Relaxed structures from a DFT study of Ru at the coincidence interface of Cu(111) with Al-terminated α-Al2O3(0001)

They can include metastable forms and reference structures, such as a clean host or a free molecule. Learned potentials proposed many of the starting structures, and made any amorphous part.

A periodic cell (Al32Cu94O48Ru), relaxed in r2SCAN with the first 29 atoms held:
175
Lattice="8.8491 2.1896 0 -6.3208 6.5688 0 0 0 25.072" pbc="T T T"
O 0.329 1.472 20.946
O -5.209 5.547 20.946
O 1.09 8.306 20.946
O -2.054 2.278 20.986
O 4.766 2.576 20.965
O 2.378 3.343 20.965
O -0.176 3.919 20.971
O -2.837 4.761 20.971
O 4.236 5.027 20.965
O 1.584 5.838 20.986
O -0.777 6.645 20.971
O -3.319 7.209 20.986
Al 1.89 1.812 21.514
Al 6.335 2.918 21.514
Al -1.263 5.108 21.515
Al 3.155 6.215 21.514
Cu -2.489 2.88 23.58
Cu 0.013 2.957 23.582
Cu -3.765 5.079 23.582
Cu 1.279 5.161 23.58
Cu -2.58 7.284 23.58
Cu -0.038 7.289 23.582
Cu 2.517 2.939 23.73
Cu 5.046 2.898 23.73
Cu 3.817 5.109 23.73
Cu 1.235 0.764 23.788
Cu 7.571 2.875 23.788
Cu 2.574 7.307 23.788
Cu -1.263 5.108 23.91
Cu -1.253 2.227 0.641
Cu -3.778 6.556 0.645
Cu 1.235 6.578 0.644
Cu -0.003 0.011 0.726
Cu 1.246 2.217 0.683
Cu 3.776 2.195 0.659
Cu 6.312 2.177 0.685
Cu -2.56 4.353 0.678
Cu 0.048 4.384 0.683
Cu 2.53 4.406 0.654
Cu 5.068 4.378 0.658
Cu -1.283 6.624 0.679
Cu 3.815 6.585 0.683
Cu -0.007 1.484 2.736
Cu 2.516 1.471 2.712
Cu 5.043 1.488 2.737
Cu -1.267 3.674 2.714
Cu 1.272 3.67 2.734
Cu 3.787 3.668 2.715
Cu 6.324 3.665 2.71
Cu 5.048 5.849 2.731
Cu -5.059 5.855 2.734
Cu -2.533 5.851 2.716
Cu -0.013 5.86 2.717
Cu 2.521 5.864 2.708
Cu 1.252 8.042 2.737
Cu 1.254 0.757 4.792
Cu -2.536 2.946 4.773
Cu 2.522 2.95 4.781
Cu 7.573 2.947 4.79
Cu -0.013 2.951 4.776
Cu 5.046 2.951 4.785
Cu -3.805 5.144 4.781
Cu -1.277 5.142 4.783
Cu 1.253 5.147 4.776
Cu 3.789 5.143 4.775
Cu -2.544 7.327 4.783
Cu -0.012 7.327 4.789
Cu 2.514 7.325 4.792
Cu -1.285 2.225 6.844
Cu 1.248 2.228 6.831
Cu 3.763 2.229 6.846
Cu 6.305 2.225 6.846
Cu -2.556 4.424 6.824
Cu -0.02 4.419 6.821
Cu 2.535 4.441 6.815
Cu 5.053 4.407 6.845
Cu -1.277 6.608 6.842
Cu 3.776 6.615 6.843
Cu -0.02 0.036 6.852
Cu -3.81 6.616 6.866
Cu 1.247 6.606 6.873
Cu 1.307 3.738 8.809
Cu -0.015 1.494 8.896
Cu 5.004 1.514 8.875
Cu -1.34 3.717 8.865
Cu 3.782 3.697 8.892
Cu 6.322 3.682 8.948
Cu -0.023 5.841 8.919
Cu -5.097 5.899 8.915
Cu -2.53 5.915 8.901
Cu 5.036 5.854 8.866
Cu 1.243 8.081 8.925
Cu 2.48 1.511 8.962
Cu 2.525 5.913 8.953
Ru 0.024 3.091 10.819
Cu -3.808 5.082 10.799
Cu -0.118 7.373 10.837
Cu 5.039 2.946 10.952
Cu 2.498 3.034 10.98
Cu 3.808 5.166 10.986
Cu 1.226 0.793 11.144
Cu 7.595 2.939 11.06
Cu -2.546 2.955 11.108
Cu -1.342 5.217 11.099
Cu 1.257 5.228 11.071
Cu -2.59 7.39 11.091
Cu 2.528 7.39 11.09
Cu -3.765 6.052 12.846
Cu 0.835 6.886 12.849
Cu -0.816 2.321 12.869
Cu 3.821 3.654 12.864
Al 1.237 4.329 13.612
Al -1.868 7.663 13.648
Al -3.163 3.293 13.665
Al -6.307 6.559 13.655
O 3.376 2.263 14.347
O 0.756 2.836 14.331
O -4.231 4.481 14.306
O 2.797 4.693 14.325
O 0.213 5.54 14.333
O -0.313 7.986 14.315
O -1.058 1.14 14.404
O -1.615 3.601 14.37
O 5.204 3.967 14.358
O -2.372 6.159 14.355
O -4.77 6.9 14.372
O 2.059 7.252 14.381
Al 1.897 1.83 15.298
Al 6.31 2.899 15.311
Al -1.253 5.1 15.292
Al 3.174 6.184 15.286
Al -0.632 2.549 15.643
Al 3.79 3.64 15.628
Al -3.787 5.833 15.633
Al 0.639 6.919 15.628
O 2.881 0.8 16.55
O 4.942 2.57 16.546
O 2.291 3.183 16.545
O -2.637 4.763 16.547
O 4.149 5.174 16.536
O 1.793 5.851 16.545
O -0.866 6.464 16.542
O 3.56 7.554 16.546
O 0.525 1.481 16.555
O 7.298 1.883 16.555
O -0.278 4.084 16.551
O 6.713 4.269 16.559
Al 1.267 4.375 17.464
Al 5.691 5.468 17.464
Al -1.895 7.655 17.464
Al 2.53 8.75 17.456
Al 1.898 1.82 17.908
Al 6.322 2.915 17.912
Al -1.262 5.104 17.907
Al 3.162 6.199 17.902
O -0.974 1.035 18.762
O 3.451 2.127 18.768
O 0.855 3.015 18.762
O -1.775 3.608 18.769
O 5.279 4.108 18.769
O -4.132 4.317 18.759
O 2.651 4.702 18.766
O 0.291 5.411 18.768
O -2.302 6.297 18.768
O -4.931 6.889 18.76
O 2.119 7.388 18.759
O -0.511 7.983 18.762
Al -0.634 2.553 19.801
Al 3.793 3.647 19.81
Al -3.79 5.839 19.8
Al 0.635 6.929 19.801
Al 4.432 1.099 20.039
Al 1.267 4.369 20.039
Al 5.681 5.475 20.039
Al -6.319 6.567 20.024

A periodic cell (Al32Cu94O48Ru), relaxed in r2SCAN with the first 29 atoms held:
175
Lattice="8.8491 2.1896 0 -6.3208 6.5688 0 0 0 25.072" pbc="T T T"
O 0.329 1.472 20.946
O -5.209 5.547 20.946
O 1.09 8.306 20.946
O -2.054 2.278 20.986
O 4.766 2.576 20.965
O 2.378 3.343 20.965
O -0.176 3.919 20.971
O -2.837 4.761 20.971
O 4.236 5.027 20.965
O 1.584 5.838 20.986
O -0.777 6.645 20.971
O -3.319 7.209 20.986
Al 1.89 1.812 21.514
Al 6.335 2.918 21.514
Al -1.263 5.108 21.515
Al 3.155 6.215 21.514
Cu -2.489 2.88 23.58
Cu 0.013 2.957 23.582
Cu -3.765 5.079 23.582
Cu 1.279 5.161 23.58
Cu -2.58 7.284 23.58
Cu -0.038 7.289 23.582
Cu 2.517 2.939 23.73
Cu 5.046 2.898 23.73
Cu 3.817 5.109 23.73
Cu 1.235 0.764 23.788
Cu 7.571 2.875 23.788
Cu 2.574 7.307 23.788
Cu -1.263 5.108 23.91
Cu -1.247 2.211 0.642
Cu -3.775 6.538 0.641
Cu 1.237 6.561 0.641
Cu 1.249 2.201 0.684
Cu 3.778 2.179 0.655
Cu 6.318 2.16 0.683
Cu -2.556 4.335 0.679
Cu 0.05 4.367 0.679
Cu 2.534 4.39 0.656
Cu 5.072 4.362 0.655
Cu -1.28 6.608 0.681
Cu 3.818 6.571 0.683
Cu 2.531 8.753 0.73
Cu 2.524 1.439 2.706
Cu 0 1.455 2.74
Cu 5.049 1.458 2.731
Cu -1.259 3.641 2.713
Cu 1.278 3.639 2.731
Cu 3.793 3.636 2.713
Cu 6.331 3.636 2.706
Cu -5.049 5.823 2.739
Cu -2.527 5.82 2.713
Cu -0.006 5.828 2.713
Cu 2.525 5.835 2.707
Cu 5.052 5.814 2.731
Cu 1.259 8.011 2.738
Cu 1.264 0.714 4.79
Cu -2.524 2.901 4.775
Cu -0.002 2.909 4.78
Cu 2.528 2.903 4.776
Cu 5.055 2.906 4.777
Cu 7.583 2.906 4.79
Cu -3.79 5.091 4.78
Cu -1.266 5.093 4.775
Cu 1.262 5.101 4.776
Cu 3.789 5.092 4.776
Cu -2.536 7.279 4.775
Cu -0.006 7.281 4.78
Cu 2.525 7.282 4.79
Cu 1.256 2.17 6.833
Cu 3.774 2.166 6.828
Cu 6.317 2.168 6.833
Cu 5.062 4.349 6.829
Cu -2.529 4.364 6.832
Cu -0.01 4.36 6.831
Cu 2.528 4.373 6.829
Cu -1.268 6.543 6.831
Cu 3.789 6.552 6.831
Cu -1.264 2.172 6.857
Cu -3.799 6.543 6.857
Cu 1.253 6.554 6.855
Cu 2.524 8.738 6.852
Cu 5.024 1.435 8.846
Cu 1.276 3.645 8.85
Cu 5.062 5.792 8.847
Cu 0.009 1.42 8.914
Cu 2.499 1.421 8.922
Cu -1.302 3.636 8.908
Cu 3.787 3.622 8.863
Cu 6.338 3.61 8.925
Cu -5.079 5.805 8.916
Cu -2.506 5.832 8.911
Cu -0.003 5.776 8.907
Cu 2.519 5.842 8.915
Cu 1.26 8.023 8.916
Cu 0.042 2.947 10.81
Cu -3.773 5.011 10.822
Cu -0.08 7.276 10.813
Cu 5.071 2.839 10.913
Cu 2.475 2.895 10.918
Cu 3.81 5.126 10.898
Cu 1.236 0.676 11.083
Cu -2.553 2.857 11.084
Cu 7.612 2.886 11.092
Cu -1.272 5.074 11.064
Cu 1.292 5.088 11.083
Cu -2.555 7.294 11.073
Cu 2.51 7.304 11.078
Cu -0.848 2.449 12.844
Ru 3.798 3.65 12.844
Cu -3.77 6.065 12.846
Cu 0.829 6.795 12.844
Al 4.462 1.154 13.604
Al 1.302 4.316 13.608
Al 5.621 5.473 13.607
Al -6.319 6.567 13.627
O 0.744 2.849 14.325
O -1.662 3.606 14.33
O -4.221 4.499 14.326
O 0.238 5.512 14.331
O -2.362 6.205 14.329
O -0.31 7.975 14.325
O -1.07 1.154 14.368
O 3.361 2.297 14.383
O 5.181 3.948 14.386
O 2.842 4.699 14.386
O -4.781 6.917 14.366
O 2.065 7.25 14.366
Al 1.867 1.839 15.309
Al 6.325 2.882 15.31
Al -1.262 5.108 15.26
Al 3.192 6.222 15.311
Al -0.649 2.554 15.619
Al -3.78 5.853 15.619
Al 0.642 6.916 15.618
Al 3.794 3.648 15.717
O 2.881 0.817 16.541
O -0.286 4.086 16.533
O 6.703 4.272 16.542
O -2.636 4.774 16.533
O 1.799 5.855 16.542
O -0.865 6.464 16.533
O 0.511 1.491 16.551
O 7.304 1.882 16.552
O 4.951 2.565 16.566
O 2.278 3.188 16.566
O 4.154 5.191 16.567
O 3.568 7.571 16.552
Al -3.147 3.291 17.468
Al 1.253 4.385 17.468
Al -6.319 6.568 17.458
Al -1.894 7.648 17.468
Al 1.895 1.827 17.917
Al 6.321 2.914 17.918
Al -1.263 5.108 17.892
Al 3.166 6.204 17.918
O -0.975 1.038 18.759
O 3.451 2.129 18.77
O 0.849 3.019 18.764
O -1.774 3.612 18.762
O 5.281 4.112 18.77
O -4.128 4.323 18.764
O 2.649 4.705 18.77
O 0.288 5.414 18.762
O -2.303 6.298 18.762
O -4.931 6.894 18.759
O 2.118 7.392 18.759
O -0.51 7.982 18.764
Al -0.635 2.554 19.804
Al 3.793 3.648 19.814
Al -3.789 5.841 19.804
Al 0.635 6.929 19.804
Al 4.433 1.099 20.042
Al 1.266 4.369 20.042
Al 5.681 5.477 20.042
Al -6.32 6.568 20.027

A slab (Al32Cu94O48Ru), relaxed in r2SCAN with the first 29 atoms held:
175
Lattice="8.8491 2.1896 0 -6.3208 6.5688 0 0 0 36.88" pbc="T T F"
O 0.33 1.472 13.375
O -2.054 2.278 13.415
O 4.767 2.576 13.393
O 2.378 3.343 13.393
O -0.175 3.919 13.4
O -2.837 4.761 13.4
O 4.237 5.027 13.393
O -5.208 5.547 13.375
O 1.584 5.838 13.415
O -0.777 6.645 13.4
O -3.318 7.209 13.415
O 1.09 8.306 13.375
Al 1.89 1.812 13.943
Al 6.336 2.918 13.943
Al -1.263 5.108 13.944
Al 3.155 6.215 13.943
Cu -2.489 2.88 16.008
Cu 0.013 2.957 16.011
Cu -3.764 5.079 16.011
Cu 1.28 5.161 16.008
Cu -2.579 7.284 16.008
Cu -0.038 7.289 16.011
Cu 1.235 0.764 16.216
Cu 2.517 2.939 16.158
Cu 5.047 2.898 16.158
Cu 7.571 2.875 16.216
Cu 3.818 5.109 16.158
Cu 2.575 7.307 16.216
Cu -1.263 5.108 16.338
Al -3.159 3.284 6.5
Al 1.266 4.379 6.5
Al -6.319 6.568 6.5
Al -1.895 7.663 6.5
O -1.109 1.205 6.765
O 3.316 2.3 6.766
O 0.777 2.816 6.766
O -1.56 3.643 6.767
O 5.201 3.91 6.766
O -4.268 4.489 6.766
O 2.864 4.737 6.766
O 0.155 5.583 6.767
O -2.383 6.099 6.767
O -4.721 6.927 6.766
O 2.041 7.194 6.765
O -0.297 8.021 6.766
Al 1.898 1.824 7.717
Al 6.322 2.919 7.717
Al -1.263 5.109 7.719
Al 3.162 6.203 7.717
Al -0.631 2.554 7.954
Al 3.794 3.649 7.954
Al -3.791 5.838 7.954
Al 0.633 6.933 7.954
O 2.886 0.793 8.974
O 0.511 1.485 8.972
O 7.309 1.888 8.971
O 4.935 2.58 8.974
O 2.298 3.195 8.975
O -0.276 4.077 8.976
O 6.721 4.29 8.973
O -2.649 4.77 8.975
O 4.149 5.171 8.974
O 1.775 5.863 8.974
O -0.863 6.478 8.975
O 3.561 7.573 8.971
Al -3.159 3.284 9.878
Al 1.265 4.378 9.878
Al -6.319 6.568 9.872
Al -1.894 7.663 9.879
Al 1.899 1.825 10.303
Al 6.321 2.919 10.303
Al -1.263 5.109 10.305
Al 3.162 6.202 10.303
O -0.982 1.035 11.193
O 3.445 2.126 11.203
O 0.86 3.013 11.196
O -1.775 3.619 11.204
O 5.287 4.108 11.203
O -4.139 4.318 11.195
O 2.65 4.712 11.203
O 0.284 5.41 11.204
O -2.297 6.298 11.204
O -4.931 6.902 11.194
O 2.124 7.389 11.194
O -0.51 7.995 11.196
Al -0.633 2.554 12.204
Al 3.794 3.649 12.213
Al -3.79 5.84 12.204
Al 0.634 6.931 12.204
Al -6.32 6.568 12.437
Al 4.432 1.099 12.451
Al 1.266 4.37 12.451
Al 5.683 5.476 12.451
Cu -1.251 2.212 18.144
Cu -3.778 6.538 18.141
Cu 1.233 6.562 18.143
Cu 1.246 2.202 18.185
Cu 3.776 2.177 18.159
Cu 6.314 2.161 18.184
Cu -2.56 4.336 18.184
Cu 0.047 4.367 18.183
Cu 2.532 4.392 18.16
Cu 5.069 4.361 18.159
Cu -1.284 6.606 18.188
Cu 3.815 6.569 18.187
Cu 2.528 8.752 18.235
Cu 2.518 1.438 20.213
Cu -0.007 1.455 20.247
Cu 5.046 1.457 20.243
Cu -1.262 3.645 20.222
Cu 1.272 3.639 20.241
Cu 3.788 3.637 20.22
Cu 6.328 3.636 20.215
Cu -5.055 5.821 20.248
Cu -2.538 5.817 20.223
Cu -0.014 5.827 20.227
Cu 2.516 5.837 20.217
Cu 5.046 5.812 20.242
Cu 1.253 8.009 20.246
Cu 1.254 0.711 22.3
Cu -2.526 2.906 22.285
Cu -0.008 2.913 22.293
Cu 2.522 2.901 22.286
Cu 5.053 2.91 22.287
Cu 7.576 2.903 22.306
Cu -3.801 5.083 22.305
Cu -1.281 5.096 22.304
Cu 1.249 5.102 22.292
Cu 3.774 5.095 22.291
Cu -2.542 7.276 22.283
Cu -0.013 7.279 22.302
Cu 2.516 7.284 22.315
Cu 1.247 2.171 24.347
Cu 3.782 2.166 24.33
Cu 2.506 4.362 24.345
Cu 5.049 4.369 24.337
Cu -1.265 2.179 24.36
Cu 6.305 2.165 24.36
Cu -2.544 4.353 24.379
Cu -0.023 4.371 24.362
Cu -3.811 6.539 24.36
Cu 3.776 6.543 24.377
Cu -1.288 6.55 24.369
Cu 1.246 6.553 24.385
Cu 2.511 8.743 24.385
Cu -0.004 1.448 26.447
Cu 2.512 1.425 26.386
Cu 5.03 1.432 26.413
Cu -1.271 3.626 26.446
Cu 1.223 3.635 26.396
Cu 3.786 3.634 26.366
Cu 6.333 3.632 26.384
Cu -5.087 5.801 26.439
Cu -2.555 5.815 26.433
Cu -0.029 5.837 26.443
Cu 2.509 5.799 26.437
Cu 5.042 5.799 26.441
Cu 1.242 8.011 26.465
Cu 5.084 2.91 28.368
Cu 1.244 0.641 28.489
Cu -2.533 2.912 28.498
Ru 2.491 2.902 28.463
Cu 7.615 2.888 28.52
Cu -3.802 5.076 28.477
Cu -1.294 5.095 28.48
Cu 1.188 5.127 28.489
Cu 3.794 5.112 28.529
Cu 2.503 7.245 28.51
Cu -2.545 7.256 28.523
Cu -0.034 7.308 28.54
Cu -0.054 2.893 28.588
Cu 6.174 3.505 30.338
Cu 3.941 2.415 30.417
Cu 2.411 4.336 30.436
Cu 1.437 2.062 30.461

A slab (Al32Cu94O48Ru), relaxed in r2SCAN with the first 29 atoms held:
175
Lattice="8.8491 2.1896 0 -6.3208 6.5688 0 0 0 36.88" pbc="T T F"
O 0.33 1.472 13.375
O -2.054 2.278 13.415
O 4.767 2.576 13.393
O 2.378 3.343 13.393
O -0.175 3.919 13.4
O -2.837 4.761 13.4
O 4.237 5.027 13.393
O -5.208 5.547 13.375
O 1.584 5.838 13.415
O -0.777 6.645 13.4
O -3.318 7.209 13.415
O 1.09 8.306 13.375
Al 1.89 1.812 13.943
Al 6.336 2.918 13.943
Al -1.263 5.108 13.944
Al 3.155 6.215 13.943
Cu -2.489 2.88 16.008
Cu 0.013 2.957 16.011
Cu -3.764 5.079 16.011
Cu 1.28 5.161 16.008
Cu -2.579 7.284 16.008
Cu -0.038 7.289 16.011
Cu 1.235 0.764 16.216
Cu 2.517 2.939 16.158
Cu 5.047 2.898 16.158
Cu 7.571 2.875 16.216
Cu 3.818 5.109 16.158
Cu 2.575 7.307 16.216
Cu -1.263 5.108 16.338
Al -3.159 3.283 6.5
Al 1.266 4.379 6.5
Al -6.319 6.568 6.5
Al -1.895 7.663 6.5
O -1.109 1.205 6.766
O 3.316 2.299 6.766
O 0.777 2.815 6.766
O -1.56 3.643 6.767
O 5.201 3.909 6.766
O -4.268 4.489 6.766
O 2.864 4.737 6.766
O 0.155 5.583 6.767
O -2.383 6.099 6.767
O -4.721 6.927 6.766
O 2.041 7.194 6.766
O -0.297 8.021 6.766
Al 1.898 1.824 7.717
Al 6.322 2.919 7.718
Al -1.263 5.108 7.72
Al 3.162 6.203 7.718
Al -0.631 2.554 7.954
Al 3.794 3.649 7.954
Al -3.791 5.838 7.954
Al 0.633 6.933 7.954
O 2.886 0.793 8.974
O 0.511 1.485 8.972
O 7.309 1.888 8.972
O 4.935 2.58 8.975
O 2.298 3.195 8.975
O -0.276 4.077 8.976
O 6.721 4.29 8.974
O -2.649 4.77 8.976
O 4.149 5.171 8.975
O 1.775 5.863 8.974
O -0.863 6.478 8.976
O 3.561 7.573 8.972
Al -3.159 3.284 9.879
Al 1.265 4.378 9.879
Al -6.319 6.568 9.873
Al -1.894 7.663 9.879
Al 1.899 1.825 10.303
Al 6.32 2.919 10.303
Al -1.263 5.108 10.305
Al 3.162 6.201 10.303
O -0.982 1.035 11.194
O 3.445 2.126 11.203
O 0.86 3.013 11.196
O -1.775 3.619 11.204
O 5.287 4.108 11.203
O -4.139 4.317 11.196
O 2.65 4.712 11.203
O 0.284 5.409 11.204
O -2.297 6.297 11.204
O -4.931 6.902 11.194
O 2.124 7.388 11.194
O -0.51 7.995 11.196
Al -0.633 2.554 12.204
Al 3.794 3.649 12.213
Al -3.79 5.84 12.204
Al 0.635 6.931 12.204
Al -6.319 6.568 12.437
Al 4.433 1.099 12.451
Al 1.267 4.37 12.451
Al 5.682 5.476 12.451
Cu -1.25 2.212 18.144
Cu -3.775 6.54 18.143
Cu 1.236 6.562 18.143
Cu 1.25 2.203 18.187
Cu 3.778 2.18 18.16
Cu 6.316 2.163 18.184
Cu -2.556 4.339 18.185
Cu 0.049 4.369 18.185
Cu 2.533 4.392 18.157
Cu 5.071 4.365 18.16
Cu -1.281 6.609 18.186
Cu 3.817 6.572 18.185
Cu 2.529 8.756 18.232
Cu 2.523 1.441 20.218
Cu -0.003 1.459 20.246
Cu 5.047 1.461 20.242
Cu -1.26 3.645 20.225
Cu 1.277 3.642 20.244
Cu 3.79 3.641 20.221
Cu 6.327 3.639 20.216
Cu -5.053 5.828 20.243
Cu -2.529 5.824 20.227
Cu -0.008 5.831 20.225
Cu 2.523 5.836 20.212
Cu 5.05 5.82 20.241
Cu 1.255 8.013 20.242
Cu 1.262 0.72 22.305
Cu -2.53 2.909 22.283
Cu -0.001 2.915 22.296
Cu 2.531 2.905 22.296
Cu 5.049 2.913 22.294
Cu 7.579 2.908 22.297
Cu -3.796 5.099 22.297
Cu -1.267 5.1 22.302
Cu 1.26 5.105 22.289
Cu 3.782 5.101 22.29
Cu -2.534 7.286 22.297
Cu -0.012 7.286 22.3
Cu 2.521 7.286 22.296
Cu -1.268 2.179 24.348
Cu 5.046 4.37 24.344
Cu 1.26 2.178 24.364
Cu 3.786 2.172 24.371
Cu 6.307 2.176 24.356
Cu -2.536 4.366 24.355
Cu -0.001 4.371 24.36
Cu 2.517 4.363 24.356
Cu -3.797 6.553 24.373
Cu -1.274 6.553 24.381
Cu 1.25 6.559 24.363
Cu 3.781 6.559 24.355
Cu 2.519 8.744 24.362
Cu -0.004 1.434 26.419
Cu 2.522 1.438 26.433
Cu 5.055 1.444 26.441
Cu -1.268 3.642 26.402
Cu 1.256 3.627 26.447
Cu 3.79 3.635 26.417
Cu 6.317 3.64 26.397
Cu -5.07 5.827 26.429
Cu -2.537 5.819 26.445
Cu -0.006 5.822 26.438
Cu 2.514 5.818 26.407
Cu 5.042 5.83 26.397
Cu 1.247 8.012 26.425
Cu -2.564 2.962 28.429
Cu 3.809 5.128 28.438
Cu 1.27 0.708 28.524
Ru -0.05 2.878 28.544
Cu 2.562 2.861 28.484
Cu 5.092 2.874 28.477
Cu 7.601 2.859 28.485
Cu -3.807 5.116 28.493
Cu -1.289 5.105 28.514
Cu 1.229 5.134 28.494
Cu -2.524 7.279 28.493
Cu -0.002 7.273 28.512
Cu 2.529 7.311 28.482
Cu 6.365 3.791 30.317
Cu 1.405 3.667 30.412
Cu 3.893 3.725 30.401
Cu 2.597 5.786 30.382

A slab (Al32Cu94O48Ru), relaxed in r2SCAN with the first 29 atoms held:
175
Lattice="8.8491 2.1896 0 -6.3208 6.5688 0 0 0 36.88" pbc="T T F"
O 0.33 1.472 13.375
O -2.054 2.278 13.415
O 4.767 2.576 13.393
O 2.378 3.343 13.393
O -0.175 3.919 13.4
O -2.837 4.761 13.4
O 4.237 5.027 13.393
O -5.208 5.547 13.375
O 1.584 5.838 13.415
O -0.777 6.645 13.4
O -3.318 7.209 13.415
O 1.09 8.306 13.375
Al 1.89 1.812 13.943
Al 6.336 2.918 13.943
Al -1.263 5.108 13.944
Al 3.155 6.215 13.943
Cu -2.489 2.88 16.008
Cu 0.013 2.957 16.011
Cu -3.764 5.079 16.011
Cu 1.28 5.161 16.008
Cu -2.579 7.284 16.008
Cu -0.038 7.289 16.011
Cu 1.235 0.764 16.216
Cu 2.517 2.939 16.158
Cu 5.047 2.898 16.158
Cu 7.571 2.875 16.216
Cu 3.818 5.109 16.158
Cu 2.575 7.307 16.216
Cu -1.263 5.108 16.338
Al -3.159 3.283 6.5
Al 1.266 4.379 6.5
Al -6.319 6.568 6.5
Al -1.895 7.663 6.5
O -1.109 1.205 6.766
O 3.316 2.299 6.766
O 0.777 2.815 6.766
O -1.56 3.643 6.767
O 5.201 3.909 6.766
O -4.268 4.488 6.766
O 2.864 4.737 6.766
O 0.155 5.583 6.767
O -2.383 6.099 6.767
O -4.72 6.927 6.766
O 2.041 7.194 6.766
O -0.297 8.021 6.766
Al 1.898 1.824 7.717
Al 6.322 2.919 7.717
Al -1.263 5.108 7.72
Al 3.162 6.203 7.717
Al -0.631 2.554 7.954
Al 3.794 3.649 7.954
Al -3.791 5.838 7.954
Al 0.633 6.933 7.954
O 2.886 0.793 8.974
O 0.512 1.485 8.972
O 7.309 1.888 8.971
O 4.935 2.58 8.975
O 2.298 3.195 8.975
O -0.276 4.077 8.976
O 6.721 4.29 8.974
O -2.649 4.77 8.976
O 4.149 5.171 8.974
O 1.775 5.863 8.974
O -0.863 6.478 8.976
O 3.561 7.573 8.971
Al -3.159 3.284 9.879
Al 1.265 4.378 9.879
Al -6.319 6.568 9.873
Al -1.894 7.663 9.879
Al 1.899 1.825 10.303
Al 6.321 2.919 10.303
Al -1.263 5.108 10.305
Al 3.163 6.201 10.303
O -0.982 1.035 11.194
O 3.445 2.126 11.203
O 0.86 3.013 11.196
O -1.775 3.619 11.204
O 5.287 4.108 11.203
O -4.139 4.317 11.196
O 2.65 4.712 11.203
O 0.284 5.409 11.204
O -2.297 6.297 11.204
O -4.931 6.902 11.194
O 2.124 7.388 11.194
O -0.509 7.995 11.196
Al -0.633 2.554 12.204
Al 3.794 3.649 12.213
Al -3.79 5.84 12.204
Al 0.635 6.931 12.204
Al -6.319 6.568 12.437
Al 4.433 1.099 12.451
Al 1.266 4.371 12.451
Al 5.683 5.476 12.451
Cu -1.249 2.213 18.142
Cu -3.775 6.54 18.142
Cu 1.237 6.564 18.142
Cu 1.25 2.204 18.183
Cu 3.779 2.181 18.159
Cu 6.316 2.161 18.183
Cu -2.559 4.34 18.183
Cu 0.048 4.37 18.185
Cu 2.533 4.394 18.159
Cu 5.072 4.364 18.159
Cu -1.279 6.608 18.187
Cu 3.816 6.571 18.185
Cu 2.529 8.756 18.234
Cu 2.522 1.442 20.213
Cu 0 1.462 20.243
Cu 5.049 1.462 20.242
Cu -1.262 3.646 20.221
Cu 1.277 3.644 20.242
Cu 3.792 3.642 20.222
Cu 6.332 3.637 20.211
Cu -5.05 5.827 20.245
Cu -2.528 5.823 20.224
Cu -0.005 5.832 20.226
Cu 2.522 5.84 20.214
Cu 5.05 5.818 20.241
Cu 1.258 8.014 20.246
Cu 1.26 0.72 22.302
Cu -2.527 2.905 22.282
Cu -0.002 2.92 22.293
Cu 2.527 2.908 22.29
Cu 5.057 2.916 22.29
Cu 7.588 2.914 22.299
Cu -3.792 5.095 22.294
Cu -1.267 5.099 22.298
Cu 1.263 5.108 22.295
Cu 3.782 5.103 22.294
Cu -2.537 7.285 22.288
Cu -0.006 7.288 22.295
Cu 2.524 7.289 22.306
Cu 3.787 2.179 24.342
Cu 6.323 2.179 24.347
Cu 5.047 4.371 24.347
Cu -1.259 2.185 24.356
Cu 1.256 2.18 24.357
Cu -2.535 4.359 24.355
Cu 0 4.375 24.362
Cu 2.52 4.366 24.358
Cu -3.806 6.548 24.358
Cu -1.274 6.555 24.354
Cu 1.254 6.564 24.376
Cu 3.788 6.56 24.366
Cu 2.522 8.744 24.379
Cu -0.008 1.448 26.436
Cu 2.518 1.443 26.401
Cu 5.071 1.451 26.387
Cu -1.261 3.643 26.419
Cu 1.248 3.633 26.427
Cu 3.786 3.627 26.416
Cu 6.326 3.643 26.383
Cu -2.549 5.808 26.407
Cu -0.019 5.838 26.433
Cu 2.521 5.817 26.419
Cu 5.044 5.824 26.428
Cu -5.07 5.812 26.454
Cu 1.265 8.013 26.462
Cu 5.113 2.891 28.428
Cu -2.508 2.952 28.445
Cu 1.21 0.689 28.495
Cu -0.038 2.892 28.522
Cu 2.442 2.933 28.477
Cu 7.594 2.892 28.513
Cu -3.796 5.096 28.546
Cu -1.269 5.101 28.495
Cu 1.206 5.099 28.462
Cu 3.833 5.083 28.47
Ru -2.52 7.29 28.472
Cu 0.02 7.28 28.544
Cu 2.531 7.256 28.541
Cu 6.238 3.743 30.337
Cu 2.502 1.43 30.397
Cu 3.821 3.47 30.37
Cu 2.545 5.554 30.362
